Relaxed structures: Pm-3m CsAu(110) on P-3m1 TiS2(0001)

4 cells of CsAu(110) on 10 of TiS2(0001), with [1-10] along [1-100]; the film is strained by +1.3% and −0.7% in the plane and −0.3% along its normal. The learned potential PET-MAD placed the film on the substrate, for up to three pairs of terminations. DFT then relaxed up to 6 Å on each side of the interface, with the rest of the substrate held and the rest of the film rigid, and the same atoms of each slab alone.

The interface (32 Au, 32 Cs, 80 S and 40 Ti atoms), relaxed in r2SCAN+rVV10:
184
Lattice="0 5.9101 0 -17.0609 0 0 0 0 57.6" pbc="T T F"
S -15.357 0.979 6.939
S -11.944 0.979 6.939
S -8.532 0.979 6.939
S -5.12 0.979 6.939
S -1.708 0.979 6.939
S -13.651 3.934 6.939
S -10.238 3.934 6.939
S -6.826 3.934 6.939
S -3.414 3.934 6.939
S -0.002 3.934 6.939
Ti -15.36 2.942 8.35
Ti -11.947 2.942 8.35
Ti -8.535 2.942 8.35
Ti -5.123 2.942 8.35
Ti -1.711 2.942 8.35
Ti -13.654 5.897 8.35
Ti -10.241 5.897 8.35
Ti -6.829 5.897 8.35
Ti -3.417 5.897 8.35
Ti -0.005 5.897 8.35
S -13.65 1.965 9.755
S -10.238 1.965 9.755
S -6.826 1.965 9.755
S -3.414 1.965 9.755
S -0.002 1.965 9.755
S -15.357 4.92 9.755
S -11.944 4.92 9.755
S -8.532 4.92 9.755
S -5.12 4.92 9.755
S -1.708 4.92 9.755
S -15.355 0.985 12.665
S -11.943 0.985 12.665
S -8.53 0.985 12.665
S -5.118 0.985 12.665
S -1.706 0.985 12.665
S -13.649 3.94 12.665
S -10.236 3.94 12.665
S -6.824 3.94 12.665
S -3.412 3.94 12.665
S 0 3.94 12.665
Ti -13.649 0 14.071
Ti -10.236 0 14.071
Ti -6.824 0 14.071
Ti -3.412 0 14.071
Ti 0 0 14.071
Ti -15.355 2.955 14.071
Ti -11.943 2.955 14.071
Ti -8.53 2.955 14.071
Ti -5.118 2.955 14.071
Ti -1.706 2.955 14.071
S -13.649 1.97 15.478
S -10.236 1.97 15.478
S -6.824 1.97 15.478
S -3.412 1.97 15.478
S 0 1.97 15.478
S -15.355 4.925 15.478
S -11.943 4.925 15.478
S -8.53 4.925 15.478
S -5.118 4.925 15.478
S -1.706 4.925 15.478
S -15.355 0.985 18.389
S -11.943 0.985 18.389
S -8.53 0.985 18.389
S -5.118 0.985 18.389
S -1.706 0.985 18.389
S -13.649 3.94 18.389
S -10.236 3.94 18.389
S -6.824 3.94 18.389
S -3.412 3.94 18.389
S 0 3.94 18.389
Ti -13.649 0 19.795
Ti -10.236 0 19.795
Ti -6.824 0 19.795
Ti -3.412 0 19.795
Ti 0 0 19.795
Ti -15.355 2.955 19.795
Ti -11.943 2.955 19.795
Ti -8.53 2.955 19.795
Ti -5.118 2.955 19.795
Ti -1.706 2.955 19.795
S -13.649 1.97 21.202
S -10.236 1.97 21.202
S -6.824 1.97 21.202
S -3.412 1.97 21.202
S 0 1.97 21.202
S -15.355 4.925 21.202
S -11.943 4.925 21.202
S -8.53 4.925 21.202
S -5.118 4.925 21.202
S -1.706 4.925 21.202
S -8.535 0.971 24.129
S -5.117 0.976 24.116
S -1.698 0.969 24.136
S -17.044 3.936 24.148
S -10.252 3.94 24.139
S -6.829 3.957 24.109
S -3.402 3.954 24.113
S -15.349 0.965 24.167
S -11.949 0.965 24.163
S -13.65 3.927 24.168
Ti -15.353 2.933 25.548
Ti -11.944 2.935 25.539
Ti -1.702 2.947 25.488
Ti -8.533 2.951 25.475
Ti -5.117 2.958 25.455
Ti -10.233 0.001 25.568
Ti -6.822 0.004 25.551
Ti -3.411 0.004 25.553
Ti 0.001 0.001 25.574
Ti -13.647 5.907 25.588
S -6.808 2.001 26.912
S -3.434 1.998 26.919
S -13.642 1.971 27.008
S -10.197 1.983 26.959
S -0.034 1.979 26.974
S -15.356 4.884 26.979
S -11.94 4.885 26.976
S -8.532 4.899 26.959
S -5.117 4.911 26.957
S -1.704 4.895 26.961
Au -9.335 3.541 29.799
Au -13.551 3.614 29.784
Au -0.701 3.563 29.785
Cs -7.156 0.485 29.9
Cs -2.865 0.517 29.905
Cs -11.452 0.649 29.896
Cs -15.648 0.676 29.889
Au -5.004 3.471 29.857
Au -9.294 0.569 32.841
Au -5.014 0.562 32.844
Au -0.734 0.576 32.844
Cs -15.674 3.55 32.782
Cs -11.423 3.542 32.785
Cs -7.159 3.51 32.785
Cs -2.867 3.519 32.785
Au -13.55 0.584 32.856
Cs -15.678 0.583 35.753
Cs -11.413 0.583 35.753
Cs -7.148 0.583 35.753
Cs -2.883 0.583 35.753
Au -13.546 3.538 35.753
Au -9.281 3.538 35.753
Au -5.015 3.538 35.753
Au -0.75 3.538 35.753
Au -13.546 0.583 38.72
Au -9.281 0.583 38.72
Au -5.015 0.583 38.72
Au -0.75 0.583 38.72
Cs -15.678 3.538 38.72
Cs -11.413 3.538 38.72
Cs -7.148 3.538 38.72
Cs -2.883 3.538 38.72
Cs -15.678 0.583 41.686
Cs -11.413 0.583 41.686
Cs -7.148 0.583 41.686
Cs -2.883 0.583 41.686
Au -13.546 3.538 41.686
Au -9.281 3.538 41.686
Au -5.015 3.538 41.686
Au -0.75 3.538 41.686
Au -13.546 0.583 44.653
Au -9.281 0.583 44.653
Au -5.015 0.583 44.653
Au -0.75 0.583 44.653
Cs -15.678 3.538 44.653
Cs -11.413 3.538 44.653
Cs -7.148 3.538 44.653
Cs -2.883 3.538 44.653
Cs -15.678 0.585 47.571
Cs -11.413 0.585 47.571
Cs -7.148 0.585 47.571
Cs -2.882 0.585 47.571
Au -13.55 3.541 47.659
Au -9.285 3.541 47.659
Au -5.02 3.541 47.659
Au -0.754 3.541 47.659
Au -13.549 0.583 50.425
Au -9.283 0.583 50.425
Au -5.018 0.583 50.425
Au -0.753 0.583 50.425
Cs -15.676 3.538 50.612
Cs -11.411 3.538 50.612
Cs -7.146 3.538 50.612
Cs -2.881 3.538 50.612

The strained slab of Pm-3m CsAu(110) alone (32 Au and 32 Cs atoms), relaxed in r2SCAN+rVV10:
64
Lattice="0 5.9101 0 -17.0609 0 0 0 0 34.56" pbc="T T F"
Cs -15.673 0.585 6.876
Cs -11.41 0.581 6.874
Cs -7.142 0.583 6.866
Cs -2.877 0.588 6.881
Au -13.546 3.537 7.072
Au -9.281 3.537 7.065
Au -5.016 3.539 7.069
Au -0.748 3.542 7.068
Au -13.544 0.586 9.827
Au -9.282 0.586 9.82
Au -5.021 0.582 9.825
Au -0.751 0.578 9.828
Cs -15.675 3.535 9.923
Cs -11.407 3.541 9.923
Cs -7.149 3.54 9.923
Cs -2.881 3.535 9.923
Cs -15.675 0.58 12.835
Cs -11.409 0.58 12.835
Cs -7.144 0.58 12.835
Cs -2.879 0.58 12.835
Au -13.542 3.535 12.835
Au -9.277 3.535 12.835
Au -5.012 3.535 12.835
Au -0.746 3.535 12.835
Au -13.542 0.58 15.802
Au -9.277 0.58 15.802
Au -5.012 0.58 15.802
Au -0.746 0.58 15.802
Cs -15.675 3.535 15.802
Cs -11.409 3.535 15.802
Cs -7.144 3.535 15.802
Cs -2.879 3.535 15.802
Cs -15.675 0.58 18.768
Cs -11.409 0.58 18.768
Cs -7.144 0.58 18.768
Cs -2.879 0.58 18.768
Au -13.542 3.535 18.768
Au -9.277 3.535 18.768
Au -5.012 3.535 18.768
Au -0.746 3.535 18.768
Au -13.542 0.58 21.735
Au -9.277 0.58 21.735
Au -5.012 0.58 21.735
Au -0.746 0.58 21.735
Cs -15.675 3.535 21.735
Cs -11.409 3.535 21.735
Cs -7.144 3.535 21.735
Cs -2.879 3.535 21.735
Cs -15.674 0.583 24.653
Cs -11.409 0.583 24.653
Cs -7.144 0.583 24.653
Cs -2.878 0.583 24.653
Au -13.546 3.538 24.741
Au -9.281 3.538 24.741
Au -5.016 3.538 24.741
Au -0.75 3.538 24.741
Au -13.545 0.58 27.507
Au -9.279 0.58 27.507
Au -5.014 0.58 27.507
Au -0.749 0.58 27.507
Cs -15.672 3.535 27.694
Cs -11.407 3.535 27.694
Cs -7.142 3.535 27.694
Cs -2.877 3.535 27.694
